Relaxed crystal structures

Zr3Fe5Co3Al (R3m), relaxed in r2SCAN:
{"group": "R3m", "cell": {"a": 4.929, "c": 23.99}, "sites": [["Zr", "3a", 0, 0, 0], ["Zr", "3a", 0, 0, 0.125], ["Zr", "3a", 0, 0, 0.5052], ["Fe", "3a", 0, 0, 0.3154], ["Fe", "3a", 0, 0, 0.8126], ["Fe", "9b", 0.1666, 0.8334, 0.8983], ["Co", "9b", 0.168, 0.832, 0.3964], ["Al", "3a", 0, 0, 0.628]]}

TlCoFe2Te3 (P21/m), relaxed in r2SCAN:
{"group": "P2_1/m", "cell": {"a": 9.499, "b": 4.241, "c": 9.461, "beta": 119.82}, "sites": [["Tl", "2e", 0.3329, 0.25, 0.6673], ["Co", "2e", 0.8343, 0.25, 0.8544], ["Fe", "2e", 0.1393, 0.25, 0.9825], ["Fe", "2e", 0.0218, 0.25, 0.1583], ["Te", "2e", 0.3546, 0.25, 0.3095], ["Te", "2e", 0.6937, 0.25, 0.0412], ["Te", "2e", 0.9535, 0.25, 0.6489]]}

CoFe4Se4 (I4/m), relaxed in r2SCAN:
{"group": "I4/m", "cell": {"a": 8.903, "c": 3.856}, "sites": [["Co", "2a", 0, 0, 0], ["Fe", "8h", 0.3334, 0.3979, 0], ["Se", "8h", 0.0673, 0.2706, 0]]}

Fe4CoAs4 (I4/m), relaxed in r2SCAN:
{"group": "I4/m", "cell": {"a": 8.726, "c": 3.683}, "sites": [["Co", "2a", 0, 0, 0], ["Fe", "8h", 0.3241, 0.3991, 0], ["As", "8h", 0.0689, 0.271, 0]]}

Fe4CoAs4H (I4/m), relaxed in r2SCAN:
{"group": "I4/m", "cell": {"a": 8.704, "c": 3.623}, "sites": [["Co", "2a", 0, 0, 0], ["Fe", "8h", 0.3075, 0.3923, 0], ["As", "8h", 0.0633, 0.2686, 0], ["H", "2b", 0, 0, 0.5]]}

Fe4CoCuAs4 (I-4), relaxed in r2SCAN:
{"group": "I-4", "cell": {"a": 8.833, "c": 3.811}, "sites": [["Co", "2a", 0, 0, 0], ["Fe", "8g", 0.3279, 0.4031, -0.009], ["As", "8g", 0.0781, 0.2643, 0.9895], ["Cu", "2c", 0, 0.5, 0.25]]}

Fe4CoAs3Se (Cm), relaxed in r2SCAN:
{"group": "Cm", "cell": {"a": 12.371, "b": 3.742, "c": 8.807, "beta": 135.39}, "sites": [["Co", "2a", 0, 0, 0], ["Fe", "2a", 0.3949, 0, 0.0649], ["Fe", "2a", 0.318, 0, 0.717], ["Fe", "2a", 0.5939, 0, 0.9194], ["Fe", "2a", 0.6672, 0, 0.2681], ["Se", "2a", 0.2738, 0, 0.203], ["As", "2a", 0.0634, 0, 0.3332], ["As", "2a", 0.7238, 0, 0.7864], ["As", "2a", 0.923, 0, 0.6572]]}

Fe4CoGeAs3 (Cm), relaxed in r2SCAN:
{"group": "Cm", "cell": {"a": 12.486, "b": 3.583, "c": 8.565, "beta": 134.02}, "sites": [["Co", "2a", 0, 0, 0], ["Fe", "2a", 0.4018, 0, 0.0833], ["Fe", "2a", 0.3252, 0, 0.7176], ["Fe", "2a", 0.5993, 0, 0.9203], ["Fe", "2a", 0.6782, 0, 0.2863], ["Ge", "2a", 0.2729, 0, 0.2062], ["As", "2a", 0.0675, 0, 0.3485], ["As", "2a", 0.7339, 0, 0.805], ["As", "2a", 0.933, 0, 0.6493]]}

MnFe3CoAs4 (Cm), relaxed in r2SCAN:
{"group": "Cm", "cell": {"a": 12.62, "b": 3.537, "c": 9.137, "beta": 136.76}, "sites": [["Co", "2a", 0, 0, 0], ["Mn", "2a", 0.3855, 0, 0.0832], ["Fe", "2a", 0.3198, 0, 0.7169], ["Fe", "2a", 0.61, 0, 0.9215], ["Fe", "2a", 0.6986, 0, 0.3022], ["As", "2a", 0.2757, 0, 0.2169], ["As", "2a", 0.0742, 0, 0.3358], ["As", "2a", 0.724, 0, 0.7895], ["As", "2a", 0.9391, 0, 0.6739]]}

Fe4CoAs4 (Cm), relaxed in r2SCAN:
{"group": "Cm", "cell": {"a": 12.852, "b": 3.205, "c": 9.122, "beta": 135.26}, "sites": [["Fe", "2a", 0, 0, 0], ["Co", "2a", 0.391, 0, 0.0909], ["Fe", "2a", 0.3007, 0, 0.6946], ["Fe", "2a", 0.6113, 0, 0.918], ["Fe", "2a", 0.6932, 0, 0.3051], ["As", "2a", 0.2779, 0, 0.2096], ["As", "2a", 0.0634, 0, 0.3398], ["As", "2a", 0.7232, 0, 0.7956], ["As", "2a", 0.931, 0, 0.6574]]}

Fe3Co2As4 (Cm), relaxed in r2SCAN:
{"group": "Cm", "cell": {"a": 12.808, "b": 3.242, "c": 9.051, "beta": 135.07}, "sites": [["Fe", "2a", 0, 0, 0], ["Co", "2a", 0.3939, 0, 0.0902], ["Co", "2a", 0.3002, 0, 0.7026], ["Fe", "2a", 0.6013, 0, 0.9064], ["Fe", "2a", 0.6903, 0, 0.2986], ["As", "2a", 0.2736, 0, 0.2018], ["As", "2a", 0.0685, 0, 0.3446], ["As", "2a", 0.7239, 0, 0.7963], ["As", "2a", 0.9248, 0, 0.6511]]}

MnFe3CoAs4 (Cm), relaxed in r2SCAN:
{"group": "Cm", "cell": {"a": 12.96, "b": 3.149, "c": 9.193, "beta": 134.94}, "sites": [["Mn", "2a", 0, 0, 0], ["Co", "2a", 0.3817, 0, 0.0835], ["Fe", "2a", 0.2959, 0, 0.6788], ["Fe", "2a", 0.6211, 0, 0.9185], ["Fe", "2a", 0.7021, 0, 0.3233], ["As", "2a", 0.2739, 0, 0.2102], ["As", "2a", 0.0644, 0, 0.3395], ["As", "2a", 0.7227, 0, 0.7859], ["As", "2a", 0.9368, 0, 0.6641]]}

Fe4CoP4 (Cm), relaxed in r2SCAN:
{"group": "Cm", "cell": {"a": 12.121, "b": 3.123, "c": 8.596, "beta": 135.59}, "sites": [["Fe", "2a", 0, 0, 0], ["Co", "2a", 0.3816, 0, 0.1031], ["Fe", "2a", 0.2905, 0, 0.6735], ["Fe", "2a", 0.6212, 0, 0.9091], ["Fe", "2a", 0.7061, 0, 0.3259], ["P", "2a", 0.2678, 0, 0.2089], ["P", "2a", 0.0547, 0, 0.3276], ["P", "2a", 0.7341, 0, 0.7963], ["P", "2a", 0.9405, 0, 0.6701]]}
